Relaxed surfaces of La6Ir3O (Cmc21)

Miller indices refer to the conventional cell with roughly a = 11.4 Å, b = 14.4 Å, c = 6.9 Å. A slab's termination, or an adsorbate's site, needn't be the most stable one. Unless it was free, the lattice is the bulk crystal's, which may come from another functional.

A (111) slab (12 Ir, 24 La and 4 O atoms), relaxed in r2SCAN with the first 15 atoms held:
40
Lattice="9.1796 0 0 2.1712 11.2843 0 0 0 25.5541" pbc="T T F"
Ir 2.191 4.184 10.718
Ir 6.91 3.238 11.036
La 6.521 0.16 11.461
La 8.931 5.586 11.473
La 4.591 10.709 11.875
La 4.83 5.001 12.082
Ir 4.642 7.823 12.27
La 10.769 8.817 13.284
O 9.045 7.161 13.359
La 2.023 3.209 13.53
La 7.103 8.482 13.817
O 2.306 0.858 13.871
La 7.15 2.668 13.89
Ir 8.88 10.923 14.241
Ir 4.441 3.822 14.956
O 8.98 3.461 8
La 1.529 4.888 8.024
La 4.199 10.329 8.048
La 7.128 4.621 8.324
La 9.155 9.663 8.338
O 4.36 8.218 8.564
Ir 8.883 6.846 8.918
La 4.242 2.331 9.649
Ir 6.598 10.813 9.601
La 9.242 2.105 9.94
La 6.331 8.067 9.867
La 2.687 7.654 10.071
Ir 2.067 10.435 10.14
La 4.178 6.765 15.092
La 4.255 0.891 15.255
La 0.587 0.441 15.601
La 9.405 6.296 15.566
Ir 9.162 3.496 15.692
Ir 2.146 8.602 16.063
Ir 6.772 7.493 16.399
La 6.483 4.579 16.876
La 8.829 9.615 16.902
La 2.354 3.42 17.218
Ir 2.654 0.569 17.446
La 4.62 9.167 17.641

A (111) slab (12 Ir, 24 La and 4 O atoms), relaxed in r2SCAN with the first 20 atoms held:
40
Lattice="9.1796 0 0 2.1712 11.2843 0 0 0 25.5541" pbc="T T F"
O 8.98 3.461 6.75
La 1.529 4.888 6.774
La 4.199 10.329 6.798
La 7.128 4.621 7.074
La 9.155 9.663 7.088
O 4.36 8.218 7.314
Ir 8.883 6.846 7.668
La 4.242 2.331 8.399
Ir 6.598 10.813 8.351
La 6.331 8.067 8.617
La 9.242 2.105 8.69
La 2.687 7.654 8.821
Ir 2.067 10.435 8.89
Ir 2.191 4.184 9.468
Ir 6.91 3.238 9.786
La 6.521 0.16 10.211
La 8.931 5.586 10.223
La 4.591 10.709 10.625
La 4.83 5.001 10.832
Ir 4.642 7.823 11.02
La 10.764 8.871 12.014
O 9.11 7.156 12.096
La 2.052 3.157 12.228
La 7.143 8.466 12.522
O 2.255 0.819 12.6
La 7.123 2.682 12.671
Ir 8.923 10.88 13.065
Ir 4.467 3.837 13.835
La 4.208 6.776 13.839
La 4.244 0.863 14.019
La 9.467 6.29 14.287
La 0.559 0.449 14.362
Ir 9.184 3.5 14.4
Ir 2.156 8.613 14.803
Ir 6.796 7.498 15.122
La 6.526 4.61 15.66
La 8.79 9.568 15.679
La 2.374 3.429 15.964
Ir 2.654 0.558 16.198
La 4.591 9.172 16.384

A (111) slab with H added as an adsorbate (1 H, 12 Ir, 24 La and 4 O atoms), relaxed in r2SCAN with the first 20 atoms held:
41
Lattice="9.1796 0 0 2.1712 11.2843 0 0 0 25.5541" pbc="T T F"
La 4.62 9.167 6.663
Ir 2.654 0.569 6.859
La 2.354 3.42 7.086
La 6.483 4.579 7.428
La 8.829 9.615 7.402
Ir 6.772 7.493 7.905
Ir 2.146 8.602 8.241
Ir 9.162 3.496 8.612
La 0.587 0.441 8.703
La 9.405 6.296 8.738
La 4.255 0.891 9.049
La 4.178 6.765 9.213
Ir 4.441 3.822 9.348
Ir 8.88 10.923 10.063
O 2.306 0.858 10.433
La 7.15 2.668 10.414
La 7.103 8.482 10.487
La 2.023 3.209 10.774
O 9.045 7.161 10.945
La 10.769 8.817 11.02
Ir 4.553 7.903 11.95
La 4.777 5 12.322
La 4.497 10.831 12.446
La 6.615 0.162 12.832
La 9.031 5.531 12.758
Ir 6.84 3.312 13.392
Ir 2.238 4.03 13.637
La 2.68 7.724 14.237
Ir 2.094 10.51 14.245
La 6.359 8.1 14.32
La 9.202 2.15 14.498
La 4.275 2.314 14.706
Ir 6.641 10.811 14.672
Ir 8.886 6.923 15.439
O 4.427 8.23 15.681
La 7.112 4.722 16.027
La 9.14 9.757 16.006
La 1.519 5.008 16.277
La 4.297 10.319 16.282
O 8.961 3.579 16.381
H 7.781 7.343 16.67

A (111) slab with H added as an adsorbate (1 H, 12 Ir, 24 La and 4 O atoms), relaxed in r2SCAN with the first 20 atoms held:
41
Lattice="9.1796 0 0 2.1712 11.2843 0 0 0 25.5541" pbc="T T F"
O 8.98 3.461 6.75
La 1.529 4.888 6.774
La 4.199 10.329 6.798
La 7.128 4.621 7.074
La 9.155 9.663 7.088
O 4.36 8.218 7.314
Ir 8.883 6.846 7.668
La 4.242 2.331 8.399
Ir 6.598 10.813 8.351
La 6.331 8.067 8.617
La 9.242 2.105 8.69
La 2.687 7.654 8.821
Ir 2.067 10.435 8.89
Ir 2.191 4.184 9.468
Ir 6.91 3.238 9.786
La 6.521 0.16 10.211
La 8.931 5.586 10.223
La 4.591 10.709 10.625
La 4.83 5.001 10.832
Ir 4.642 7.823 11.02
La 10.768 8.856 11.997
O 9.093 7.152 12.114
La 2.04 3.183 12.225
La 7.138 8.448 12.52
O 2.262 0.836 12.584
La 7.136 2.698 12.656
Ir 8.932 10.881 13.041
Ir 4.448 3.853 13.812
La 4.21 6.766 13.864
La 4.264 0.896 13.976
La 0.585 0.459 14.324
La 9.452 6.301 14.323
Ir 9.192 3.483 14.401
Ir 2.19 8.664 14.782
Ir 6.85 7.423 15.254
La 6.541 4.616 15.653
La 8.861 9.657 15.663
La 2.381 3.394 15.972
Ir 2.711 0.552 16.184
La 4.604 9.196 16.419
H 6.978 8.177 16.776

A (111) slab with H added as an adsorbate (1 H, 12 Ir, 24 La and 4 O atoms), relaxed in r2SCAN with the first 20 atoms held:
41
Lattice="9.1796 0 0 2.1712 11.2843 0 0 0 25.5541" pbc="T T F"
O 8.98 3.461 6.75
La 1.529 4.888 6.774
La 4.199 10.329 6.798
La 7.128 4.621 7.074
La 9.155 9.663 7.088
O 4.36 8.218 7.314
Ir 8.883 6.846 7.668
La 4.242 2.331 8.399
Ir 6.598 10.813 8.351
La 6.331 8.067 8.617
La 9.242 2.105 8.69
La 2.687 7.654 8.821
Ir 2.067 10.435 8.89
Ir 2.191 4.184 9.468
Ir 6.91 3.238 9.786
La 6.521 0.16 10.211
La 8.931 5.586 10.223
La 4.591 10.709 10.625
La 4.83 5.001 10.832
Ir 4.642 7.823 11.02
La 10.761 8.849 12.029
O 9.087 7.146 12.126
La 2.053 3.146 12.234
La 7.134 8.484 12.51
O 2.249 0.81 12.606
La 7.117 2.683 12.641
Ir 8.933 10.877 13.045
Ir 4.477 3.821 13.822
La 4.211 6.78 13.871
La 4.234 0.835 14.01
La 9.434 6.27 14.316
La 0.552 0.449 14.372
Ir 9.169 3.476 14.398
Ir 2.16 8.606 14.798
Ir 6.824 7.534 15.267
La 6.514 4.478 15.681
La 8.805 9.559 15.69
La 2.364 3.398 15.979
Ir 2.667 0.588 16.202
H 7.795 6.619 16.34
La 4.65 9.169 16.375

A (111) slab with O added as an adsorbate (12 Ir, 24 La and 5 O atoms), relaxed in r2SCAN with the first 20 atoms held:
41
Lattice="9.1796 0 0 2.1712 11.2843 0 0 0 25.5541" pbc="T T F"
La 4.62 9.167 6.663
Ir 2.654 0.569 6.859
La 2.354 3.42 7.086
La 6.483 4.579 7.428
La 8.829 9.615 7.402
Ir 6.772 7.493 7.905
Ir 2.146 8.602 8.241
Ir 9.162 3.496 8.612
La 0.587 0.441 8.703
La 9.405 6.296 8.738
La 4.255 0.891 9.049
La 4.178 6.765 9.213
Ir 4.441 3.822 9.348
Ir 8.88 10.923 10.063
O 2.306 0.858 10.433
La 7.15 2.668 10.414
La 7.103 8.482 10.487
La 2.023 3.209 10.774
O 9.045 7.161 10.945
La 10.769 8.817 11.02
Ir 4.565 7.846 11.933
La 4.804 4.89 12.354
La 4.526 10.745 12.361
La 8.965 5.518 12.747
La 6.613 0.263 12.846
Ir 6.907 3.334 13.362
Ir 2.252 4.172 13.63
Ir 2.049 10.416 14.061
La 2.728 7.656 14.212
La 6.33 8.054 14.318
La 9.405 2.044 14.641
Ir 6.727 10.72 14.555
La 3.987 2.172 14.963
Ir 8.926 6.87 15.288
O 4.43 8.202 15.613
La 7.098 4.678 15.917
La 9.188 9.623 15.882
O 2.108 1.483 16.013
La 4.285 10.466 16.212
La 1.518 4.95 16.302
O 8.94 3.597 16.422

A (111) slab with O added as an adsorbate (12 Ir, 24 La and 5 O atoms), relaxed in r2SCAN with the first 20 atoms held:
41
Lattice="9.1796 0 0 2.1712 11.2843 0 0 0 25.5541" pbc="T T F"
La 4.62 9.167 6.663
Ir 2.654 0.569 6.859
La 2.354 3.42 7.086
La 6.483 4.579 7.428
La 8.829 9.615 7.402
Ir 6.772 7.493 7.905
Ir 2.146 8.602 8.241
Ir 9.162 3.496 8.612
La 0.587 0.441 8.703
La 9.405 6.296 8.738
La 4.255 0.891 9.049
La 4.178 6.765 9.213
Ir 4.441 3.822 9.348
Ir 8.88 10.923 10.063
O 2.306 0.858 10.433
La 7.15 2.668 10.414
La 7.103 8.482 10.487
La 2.023 3.209 10.774
O 9.045 7.161 10.945
La 10.769 8.817 11.02
Ir 4.589 7.872 11.938
La 4.804 4.944 12.277
La 4.569 10.812 12.447
La 8.948 5.571 12.788
La 6.612 0.174 12.863
Ir 6.925 3.262 13.326
Ir 2.259 4.121 13.583
La 2.693 7.669 14.15
Ir 2.137 10.461 14.173
La 6.354 8.052 14.33
La 9.28 2.144 14.436
Ir 6.675 10.71 14.711
La 4.422 2.411 14.929
Ir 9.013 6.938 15.328
O 4.406 8.124 15.66
La 9.191 9.551 15.929
La 7.068 4.607 16.111
La 1.746 4.855 16.216
La 4.266 10.229 16.236
O 9.147 3.536 16.319
O 5.006 3.862 16.47

A (111) slab (12 Ir, 24 La and 4 O atoms), relaxed in r2SCAN with the first 20 atoms held:
40
Lattice="9.1796 0 0 2.1712 11.2843 0 0 0 25.5541" pbc="T T F"
La 4.62 9.167 6.663
Ir 2.654 0.569 6.859
La 2.354 3.42 7.086
La 6.483 4.579 7.428
La 8.829 9.615 7.402
Ir 6.772 7.493 7.905
Ir 2.146 8.602 8.241
Ir 9.162 3.496 8.612
La 0.587 0.441 8.703
La 9.405 6.296 8.738
La 4.255 0.891 9.049
La 4.178 6.765 9.213
Ir 4.441 3.822 9.348
Ir 8.88 10.923 10.063
O 2.306 0.858 10.433
La 7.15 2.668 10.414
La 7.103 8.482 10.487
La 2.023 3.209 10.774
O 9.045 7.161 10.945
La 10.769 8.817 11.02
Ir 4.558 7.893 11.955
La 4.783 4.97 12.323
La 4.509 10.841 12.45
La 6.621 0.166 12.846
La 8.999 5.537 12.757
Ir 6.863 3.317 13.424
Ir 2.267 4.03 13.659
La 2.702 7.704 14.198
Ir 2.1 10.496 14.241
La 6.36 8.1 14.291
La 9.225 2.154 14.506
Ir 6.648 10.802 14.681
La 4.325 2.297 14.761
Ir 8.956 6.901 15.261
O 4.434 8.194 15.67
La 7.187 4.784 16.015
La 9.169 9.665 15.977
La 1.602 4.954 16.279
La 4.291 10.283 16.276
O 9.02 3.59 16.395

A (111) slab with OH added as an adsorbate (1 H, 12 Ir, 24 La and 5 O atoms), relaxed in r2SCAN with the first 20 atoms held:
42
Lattice="9.1796 0 0 2.1712 11.2843 0 0 0 25.5541" pbc="T T F"
La 4.62 9.167 6.663
Ir 2.654 0.569 6.859
La 2.354 3.42 7.086
La 6.483 4.579 7.428
La 8.829 9.615 7.402
Ir 6.772 7.493 7.905
Ir 2.146 8.602 8.241
Ir 9.162 3.496 8.612
La 0.587 0.441 8.703
La 9.405 6.296 8.738
La 4.255 0.891 9.049
La 4.178 6.765 9.213
Ir 4.441 3.822 9.348
Ir 8.88 10.923 10.063
O 2.306 0.858 10.433
La 7.15 2.668 10.414
La 7.103 8.482 10.487
La 2.023 3.209 10.774
O 9.045 7.161 10.945
La 10.769 8.817 11.02
Ir 4.576 7.889 11.944
La 4.799 4.967 12.283
La 4.544 10.832 12.451
La 8.972 5.571 12.784
La 6.607 0.163 12.861
Ir 6.875 3.317 13.417
Ir 2.277 4.054 13.617
La 2.7 7.687 14.172
Ir 2.115 10.471 14.206
La 6.353 8.084 14.307
La 9.246 2.134 14.464
Ir 6.665 10.774 14.712
La 4.368 2.371 14.834
Ir 8.985 6.919 15.312
O 4.424 8.155 15.661
La 9.188 9.568 15.95
La 7.157 4.689 16.041
La 1.758 4.854 16.228
O 9.098 3.581 16.338
La 4.278 10.259 16.253
O 4.72 3.945 16.728
H 4.691 3.568 17.616

A (111) slab with OH added as an adsorbate (1 H, 12 Ir, 24 La and 5 O atoms), relaxed in r2SCAN with the first 20 atoms held:
42
Lattice="9.1796 0 0 2.1712 11.2843 0 0 0 25.5541" pbc="T T F"
La 4.62 9.167 6.663
Ir 2.654 0.569 6.859
La 2.354 3.42 7.086
La 6.483 4.579 7.428
La 8.829 9.615 7.402
Ir 6.772 7.493 7.905
Ir 2.146 8.602 8.241
Ir 9.162 3.496 8.612
La 0.587 0.441 8.703
La 9.405 6.296 8.738
La 4.255 0.891 9.049
La 4.178 6.765 9.213
Ir 4.441 3.822 9.348
Ir 8.88 10.923 10.063
O 2.306 0.858 10.433
La 7.15 2.668 10.414
La 7.103 8.482 10.487
La 2.023 3.209 10.774
O 9.045 7.161 10.945
La 10.769 8.817 11.02
Ir 4.578 7.892 11.944
La 4.808 4.968 12.267
La 4.541 10.83 12.45
La 8.973 5.567 12.787
La 6.607 0.165 12.864
Ir 6.883 3.311 13.408
Ir 2.285 4.076 13.617
La 2.696 7.681 14.173
Ir 2.107 10.471 14.209
La 6.353 8.085 14.309
La 9.249 2.138 14.468
Ir 6.658 10.772 14.711
La 4.359 2.39 14.811
Ir 8.975 6.907 15.329
H 4.43 4.911 15.677
O 4.419 8.158 15.655
La 9.18 9.569 15.955
La 7.169 4.696 16.062
La 4.27 10.261 16.25
La 1.745 4.847 16.275
O 9.103 3.559 16.362
O 4.592 4.316 16.441

A (111) slab with OH added as an adsorbate (1 H, 12 Ir, 24 La and 5 O atoms), relaxed in r2SCAN with the first 20 atoms held:
42
Lattice="9.1796 0 0 2.1712 11.2843 0 0 0 25.5541" pbc="T T F"
O 8.98 3.461 6.75
La 1.529 4.888 6.774
La 4.199 10.329 6.798
La 7.128 4.621 7.074
La 9.155 9.663 7.088
O 4.36 8.218 7.314
Ir 8.883 6.846 7.668
La 4.242 2.331 8.399
Ir 6.598 10.813 8.351
La 6.331 8.067 8.617
La 9.242 2.105 8.69
La 2.687 7.654 8.821
Ir 2.067 10.435 8.89
Ir 2.191 4.184 9.468
Ir 6.91 3.238 9.786
La 6.521 0.16 10.211
La 8.931 5.586 10.223
La 4.591 10.709 10.625
La 4.83 5.001 10.832
Ir 4.642 7.823 11.02
La 10.764 8.84 12.048
O 9.108 7.107 12.141
La 2.009 3.174 12.243
La 7.161 8.448 12.522
O 2.234 0.831 12.588
La 7.173 2.716 12.705
Ir 8.955 10.886 13.039
Ir 4.485 3.843 13.75
La 4.191 6.813 13.807
La 4.268 0.843 13.93
La 0.597 0.456 14.389
Ir 9.205 3.46 14.412
La 9.409 6.25 14.353
Ir 2.161 8.597 14.813
Ir 6.782 7.528 15.118
La 8.832 9.626 15.651
La 6.371 4.544 15.771
La 2.692 3.455 16.037
Ir 2.768 0.522 16.164
La 4.695 9.163 16.358
O 4.608 4.144 17.355
H 4.703 4.059 18.308

A (221) slab (18 Ir, 36 La and 6 O atoms), relaxed in r2SCAN with the first 22 atoms held:
60
Lattice="9.1796 0 0 2.1712 16.4526 0 0 0 26.5776" pbc="T T F"
La 4.591 14.633 11.263
La 2.023 2.299 11.567
La 4.201 6.145 11.895
La 7.15 1.909 12.087
Ir 2.191 8.094 12.339
La 9.327 5.833 12.465
La 8.931 9.666 12.585
Ir 4.642 12.042 12.594
O 2.306 0.195 12.67
Ir 4.441 3.351 12.709
Ir 6.91 7.307 12.953
La 10.769 13.316 13.22
La 4.83 9.318 13.354
Ir 8.88 15.62 13.423
Ir 9.16 3.116 13.679
O 9.045 11.779 13.841
La 7.103 13.177 13.834
La 4.247 0.765 13.946
La 0.581 0.263 14.326
La 6.521 4.545 14.376
La 2.42 3.989 15.01
La 2.023 8.108 15.315
La 4.265 13.063 7.838
La 4.383 0.148 8.207
La 9.243 12.337 8.358
La 0.04 0.148 8.549
Ir 2.06 2.066 8.848
La 8.961 3.799 8.902
O 4.433 11.213 8.997
Ir 6.677 13.993 9.102
Ir 4.594 6.274 9.245
Ir 6.904 1.479 9.283
La 4.726 3.607 9.422
La 1.7 7.554 9.556
Ir 2.122 13.843 9.725
Ir 9.024 9.915 9.767
O 9.088 5.949 9.936
La 7.077 7.4 9.944
La 6.384 11.405 10.248
La 2.737 11.067 10.571
La 8.819 15.158 10.651
La 4.226 12.045 15.661
La 7.07 7.784 15.766
Ir 2.223 14.062 15.91
La 9.359 11.768 16.207
Ir 2.507 1.387 16.298
La 8.893 15.439 16.421
O 2.253 6.03 16.59
Ir 6.767 13.082 16.623
Ir 4.448 9.145 16.66
La 8.503 2.642 16.864
Ir 6.692 4.926 17.081
La 4.602 15.282 17.24
O 6.744 1.201 17.271
Ir 9.205 8.997 17.266
La 4.896 2.39 17.651
La 4.323 6.428 17.734
La 9.544 6.253 17.992
La 6.539 10.512 18.101
La 2.366 9.734 18.55

A (110) slab (12 Ir, 24 La and 4 O atoms), relaxed in r2SCAN:
40
Lattice="6.9126 0 0 0 9.1796 0 0 0 32.5646" pbc="T T F"
La 3.538 7.161 7.933
La 3.602 2.031 8.083
Ir 2.536 4.556 8.27
O 2.527 0.002 8.833
La 6.887 4.525 8.977
La 0.207 0.112 9.572
Ir 5.417 6.926 9.979
Ir 5.303 2.281 10.343
La 3.659 4.641 10.846
La 3.755 9.052 11.015
La 0.218 6.693 12.296
La 0.165 2.446 12.694
Ir 1.68 9.154 12.861
Ir 1.957 4.605 13.391
La 3.558 2.235 13.764
La 3.468 6.927 14.318
O 5.934 6.845 14.377
La 0.129 8.817 15.243
La 0.075 5.045 15.542
Ir 5.481 2.223 15.692
Ir 2.024 6.957 16.872
La 3.532 4.134 17.022
La 3.585 0.363 17.322
La 0.012 2.253 18.246
O 2.478 2.335 18.187
La 0.101 6.944 18.8
Ir 5.414 4.575 19.174
Ir 5.136 0.026 19.703
La 3.621 6.734 19.871
La 3.674 2.487 20.269
La 0.299 0.128 21.55
La 0.202 4.539 21.719
Ir 1.847 6.898 22.222
Ir 1.961 2.254 22.585
La 3.663 9.068 22.992
La 3.43 4.655 23.588
O 5.983 9.178 23.732
Ir 5.992 4.623 24.294
La 0.145 7.149 24.481
La 0.081 2.019 24.632

A (110) slab (18 Ir, 36 La and 6 O atoms), relaxed in r2SCAN:
60
Lattice="6.9126 0 0 0 9.1796 0 0 0 41.4838" pbc="T T F"
La 3.561 7.254 7.955
La 3.609 2.163 8.17
Ir 2.458 4.643 8.3
O 2.5 0.087 8.829
La 0.092 0.154 9.253
La 0.165 4.499 9.646
Ir 5.426 7.086 10.053
Ir 5.261 2.253 10.523
La 3.706 4.815 10.781
La 3.683 9.136 11.071
La 0.25 7.078 12.398
La 0.192 2.107 12.839
Ir 1.706 4.648 12.856
Ir 2.017 0.004 13.579
La 3.603 2.535 13.63
La 3.499 6.782 14.312
O 5.948 6.872 14.468
La 0.184 4.919 15.261
Ir 5.503 2.412 15.652
La 0.026 8.636 15.731
La 3.475 0.528 16.803
Ir 2.057 6.73 16.886
La 3.651 4.231 17.291
O 2.499 2.291 18.097
La 0.039 2.407 18.189
Ir 5.492 9.159 18.859
La 0.158 6.554 18.959
La 3.624 7.101 19.552
Ir 5.169 4.458 19.745
La 3.674 2.047 20.163
La 0.218 0.124 21.321
Ir 1.713 6.893 21.739
La 0.168 4.249 21.932
La 3.615 4.797 22.525
Ir 2.035 2.192 22.625
La 3.495 8.944 23.295
O 5.956 9.06 23.387
La 0.195 7.12 24.193
Ir 5.513 4.621 24.598
La 0.019 1.643 24.681
La 3.482 2.715 25.752
Ir 2.047 8.939 25.832
La 3.641 6.432 26.223
O 2.491 4.479 27.016
La 0.043 4.569 27.171
Ir 5.473 2.167 27.905
La 0.147 8.815 27.854
La 3.649 0.064 28.645
Ir 5.163 6.703 28.628
La 3.706 4.273 29.086
La 0.227 2.215 30.413
La 0.25 6.535 30.702
Ir 1.805 9.098 30.961
Ir 1.969 4.265 31.431
La 3.621 6.851 31.838
La 3.548 2.017 32.231
O 5.956 2.084 32.655
Ir 5.914 6.708 33.184
La 0.153 0.008 33.314
La 0.105 4.097 33.528

A (131) slab (18 Ir, 36 La and 6 O atoms), relaxed in r2SCAN with the first 20 atoms held:
60
Lattice="11.4913 0 0 -1.4403 13.2053 0 0 0 26.2422" pbc="T T F"
La 4.072 10.574 11.55
La 0.225 8.254 11.879
La 7.172 0.815 12.026
La 10.693 2.985 12.054
Ir 2.961 8.007 12.579
La 2.21 5.123 12.772
La 5.785 7.345 12.849
La 1.39 0.053 13.129
Ir 10.415 5.757 13.13
Ir 3.045 12.794 13.055
O 8.741 2.272 13.238
La 7.65 10.993 13.509
Ir -1.007 10.543 13.624
Ir 4.95 4.762 13.904
La 7.894 4.339 14.096
O 7.171 8.782 14.287
La 3.971 2.143 14.374
La 1.802 10.235 14.364
Ir 0.913 2.512 14.455
La 9.426 8.095 14.692
La -0.502 6.632 7.819
La 7.471 4.108 8.216
La 5.125 12.421 8.542
La 1.288 10.311 8.59
La 9.831 1.273 9.009
Ir 10.244 4.14 9.001
La 1.541 3.446 9.082
La 7.278 8.935 9.148
Ir 10.341 8.7 9.392
O 2.973 11.581 9.443
Ir 6.39 1.767 9.511
La 3.546 6.93 9.731
Ir 6.321 6.343 9.968
Ir 0.753 0.918 10.228
La 3.658 0.45 10.386
O 2.924 4.752 10.498
La 9.707 11.295 10.596
Ir 6.753 11.459 10.613
La 9.086 6.161 10.746
La 5.228 4.007 11.034
La 9.715 1.441 15.242
La 4.407 12.306 15.495
La -0.161 4.882 15.781
La 3.424 7.082 15.777
Ir 7.129 12.247 16.185
La 9.989 11.368 16.632
O 1.327 6.482 16.654
La 6.488 9.31 16.711
Ir 8.448 3.613 16.753
La 5.553 4.178 16.849
Ir 3.013 9.828 16.811
Ir 4.668 1.244 17.147
La 1.857 1.676 17.216
Ir 9.459 8.594 17.41
Ir 5.648 6.872 17.703
O 0.129 12.716 17.703
La 0.669 8.198 17.869
La 7.427 1.174 17.958
La 8.23 6.188 18.116
La 2.221 11.991 18.29

A (110) slab (12 Ir, 24 La and 4 O atoms), relaxed in r2SCAN:
40
Lattice="6.9126 0 0 0 9.1796 0 0 0 32.3171" pbc="T T F"
La 0.473 7.069 7.873
La 0.351 2.103 8.706
Ir 1.808 4.615 8.725
La 3.727 2.344 8.912
Ir 1.977 9.133 9.395
O 6.032 6.856 9.667
La 3.57 6.67 9.779
La 0.21 4.987 10.805
Ir 5.481 2.361 11.054
La 6.781 8.616 11.205
La 3.339 0.532 12.19
Ir 2.088 6.789 12.36
La 3.636 4.207 12.662
O 2.457 2.325 13.541
La 0.028 2.404 13.636
Ir 5.491 9.165 14.284
La 0.175 6.56 14.414
La 3.64 7.094 14.949
Ir 5.178 4.445 15.143
La 3.677 2.037 15.57
La 0.221 0.134 16.747
Ir 1.722 6.906 17.174
La 0.184 4.256 17.368
La 3.632 4.791 17.903
Ir 2.034 2.186 18.033
La 3.485 8.947 18.681
O 5.914 9.026 18.776
La 0.18 7.143 19.655
Ir 5.544 4.562 19.957
La 6.795 1.639 20.127
La 3.325 2.735 21.112
Ir 2.025 8.99 21.263
La 3.666 6.364 21.513
La 0.114 4.681 22.538
O 2.576 4.495 22.65
Ir 5.434 2.218 22.922
La 0.271 9.007 23.405
La 3.807 0.069 23.611
Ir 5.264 6.736 23.592
La 3.93 4.281 24.444

A (021) slab (18 Ir, 36 La and 6 O atoms), relaxed in r2SCAN with the first 28 atoms held:
60
Lattice="11.3433 0 0 -5.6717 9.9941 0 0 0 30.5044" pbc="T T F"
Ir 0 0.499 12.131
O 5.672 6.682 12.079
La -3.872 8.255 12.195
La 3.872 8.255 12.195
Ir 0 5.157 12.456
La 1.877 2.663 12.7
La 9.466 2.663 12.7
La 5.672 2.301 12.812
O 5.672 0.057 13.639
La 5.672 5.76 14.286
La -1.877 5.631 14.642
La 1.877 5.631 14.642
Ir 3.657 3.125 14.857
Ir 7.687 3.125 14.857
La 3.872 0.104 15.215
La 7.472 0.104 15.215
Ir -3.657 7.767 15.197
Ir 3.657 7.767 15.197
La 5.672 9.87 15.197
La 5.672 3.034 16.959
O 0 1.47 17.072
Ir 0 5.28 17.123
La 1.8 3.042 17.187
La 9.543 3.042 17.187
Ir 0 9.938 17.448
La -1.877 7.444 17.692
La 1.877 7.444 17.692
La 5.672 7.082 17.805
La 0 7.919 8.189
O 0 5.767 8.782
La 5.672 1.431 9.321
La 2.097 0.77 9.654
La 9.246 0.77 9.654
Ir -2.053 8.524 9.961
Ir 2.053 8.524 9.961
La 5.672 5.223 10.227
La -1.806 5.345 10.155
La 1.806 5.345 10.155
Ir 3.759 3.026 10.457
Ir 7.584 3.026 10.457
La 0 8.315 11.975
O 5.672 4.853 18.51
La 3.817 0.434 19.581
La 7.526 0.434 19.581
La 0 0.688 19.569
Ir -3.7 7.915 19.95
Ir 3.7 7.915 19.95
Ir 2.184 2.631 20.132
Ir 9.159 2.631 20.132
La 3.864 4.893 20.089
La 7.48 4.893 20.089
La 0 4.602 20.36
O 0 6.501 21.758
Ir 5.672 0.199 21.895
La 5.672 7.497 21.94
La -1.765 7.89 22.095
La 1.765 7.89 22.095
Ir 5.672 4.475 22.233
La 3.843 2.356 22.595
La 7.5 2.356 22.595

A (112) slab (24 Ir, 48 La and 8 O atoms), relaxed in r2SCAN with the first 35 atoms held:
80
Lattice="9.1796 0 0 4.3423 19.1309 0 0 0 29.7163" pbc="T T F"
Ir 6.91 6.939 12.228
Ir 2.191 7.936 12.194
La 2.753 11.247 12.423
La 6.419 11.877 12.41
O 11.216 18.352 12.352
La 8.598 0.83 12.753
Ir 6.612 14.696 12.929
La 4.932 0.356 13.168
La 8.931 9.064 13.317
Ir 11.331 13.936 13.576
La 4.83 8.33 13.734
La 6.372 17.435 13.913
La 11.499 16.847 14.191
Ir 6.709 2.575 14.272
O 2.306 3.848 14.266
La 2.023 6.199 14.61
Ir 4.642 10.981 14.721
La 7.15 5.578 14.801
La 8.692 14.683 14.98
La 4.591 13.859 15.166
Ir 4.362 18.751 15.417
Ir 9.081 17.753 15.451
La 9.761 2.93 15.646
La 4.247 3.56 15.633
O 9.045 10.035 15.575
La 10.769 11.644 15.976
Ir 4.441 6.379 16.152
La 7.103 11.17 16.391
La 6.759 0.747 16.54
Ir 9.16 5.619 16.799
La 2.659 0.014 16.957
La 4.201 9.118 17.136
La 9.327 8.531 17.414
Ir 8.88 13.389 17.495
O 4.477 14.663 17.488
O 2.404 1.773 7.966
La 7.056 3.593 8.216
La 2.183 3.937 8.192
La 0.656 0.698 9.127
La 4.251 1.142 9.299
O 8.955 8.001 9.323
Ir 7.11 1.395 9.706
La 10.699 9.323 9.688
Ir 4.482 3.923 9.835
La 7.126 9.039 9.988
Ir 9.208 3.41 10.136
La 11.331 17.693 10.187
La 7.182 16.598 10.463
La 4.295 6.491 10.721
La 9.248 6.182 10.881
Ir 4.796 17.425 10.926
Ir 8.956 10.946 11.172
O 4.452 12.216 11.245
La 4.147 14.519 11.422
Ir 2.528 0.194 11.522
La 9.36 13.753 11.533
La 6.616 3.76 11.759
La 2.393 3.12 11.938
La 4.257 16.975 17.813
Ir 2.339 2.688 18.024
La 9.297 16.508 18.01
La 2.482 5.526 18.255
La 6.46 6.573 18.288
Ir 6.79 9.476 18.575
Ir 11.309 10.526 18.566
O 7.028 1.931 18.698
La 6.436 14.229 18.833
La 8.691 3.446 18.988
La 11.942 13.73 18.986
La 4.837 2.612 19.457
Ir 6.622 17.078 19.551
La 8.89 11.354 19.657
Ir 11.395 16.553 19.945
Ir 8.816 19.053 20.084
La 4.608 10.671 20.283
La 7.17 0.179 20.483
La 1.913 0.641 20.535
Ir 4.813 13.257 20.814
La 4.525 16.06 21.438
La 8.789 16.711 21.495
